Relaxed structures: In0.25Ga0.75As/Al0.125Ga0.875As0.5625Sb0.4375 on GaAs(001)

Each layer is strained to the substrate's lattice, and an alloy is one quasirandom cell.

A superlattice of the two layers (Al4As39Ga37In7Sb9), relaxed in r2SCAN:
96
Lattice="7.9917 0 0 0 7.9917 0 0 0 35.6882" pbc="T T T"
In 7.936 0.003 0.617
Ga 7.962 3.994 0.656
Ga 4.006 4.057 0.747
Ga 4.051 7.917 0.705
As 1.964 4.007 2.045
As 2.07 7.977 2.073
As 6.005 3.998 2.191
As 5.927 7.985 2.272
In 2.005 2.003 3.668
Ga 5.975 2.012 3.68
In 1.982 5.986 3.696
Ga 5.996 5.976 3.664
As 4.08 2.004 5.217
As 7.898 1.994 5.201
As 4.1 5.983 5.183
As 7.874 5.994 5.203
Ga 4.041 4.01 6.602
Ga 7.936 4.002 6.616
Ga 4.044 7.973 6.607
Ga 7.936 7.982 6.62
As 2.008 4.078 7.949
As 1.999 7.906 7.968
As 5.986 0.004 8.098
As 5.972 3.993 8.08
In 2.018 2.007 9.507
Ga 5.973 2.009 9.503
Ga 2.017 5.979 9.48
Ga 5.978 5.985 9.492
As 7.979 5.918 10.871
As 4.107 1.988 11.05
As 7.88 2.08 10.972
As 4.016 6.001 10.957
Ga 4.053 4.014 12.411
Ga 7.917 4.025 12.41
Ga 4.057 7.973 12.447
In 7.936 7.966 12.459
As 1.99 3.999 13.692
As 2.103 0.004 13.856
As 5.979 4.023 13.955
As 5.896 7.979 14.068
Ga 5.968 2.031 15.437
In 2.013 2.065 15.398
In 2.034 5.934 15.392
Ga 5.956 5.972 15.462
As 7.909 2.033 16.93
As 7.92 5.972 16.902
As 4.069 2.048 16.976
As 4.067 5.954 16.998
Ga 3.958 0.011 18.332
Al 0.048 7.983 18.267
Ga 7.951 4.021 18.38
Ga 4.041 3.993 18.457
As 1.976 4.009 19.782
As 1.976 7.977 19.755
As 6.024 4.022 19.906
Sb 6.018 7.979 19.89
Ga 1.941 1.994 21.168
Ga 1.99 5.993 21.238
Ga 6.093 2.091 21.371
Al 5.994 5.905 21.45
As 0.088 2.012 22.758
Sb 3.949 2.011 22.81
As 0.064 5.982 22.761
As 3.927 5.976 22.765
Ga 0.091 0 24.173
Ga 0.107 3.997 24.193
Ga 3.88 4.11 24.316
Ga 3.897 7.874 24.293
As 1.954 4.035 25.762
Sb 6.025 4.037 25.774
Sb 6.03 7.948 25.768
As 1.955 7.955 25.753
Ga 1.988 2.01 27.116
Ga 1.915 5.983 27.235
Ga 5.987 1.992 27.334
Ga 6.124 5.997 27.456
Sb 0.066 2.005 28.852
Sb 3.918 2.006 28.85
As 0.094 5.975 28.864
Sb 3.952 5.993 28.857
Ga 0.048 4.088 30.418
Al 0.138 7.873 30.359
Ga 3.856 0.004 30.472
Ga 3.97 4 30.496
As 6.016 4.051 31.836
As 1.992 4.029 31.925
Sb 6.02 7.959 31.879
As 1.952 7.949 31.983
Ga 1.92 2.02 33.322
Ga 6.092 2.119 33.299
Al 5.968 5.88 33.447
Ga 2.019 5.959 33.449
As 7.981 2.111 34.795
As 7.973 5.878 34.812
Sb 4.024 2.013 34.851
As 4.013 5.964 34.921
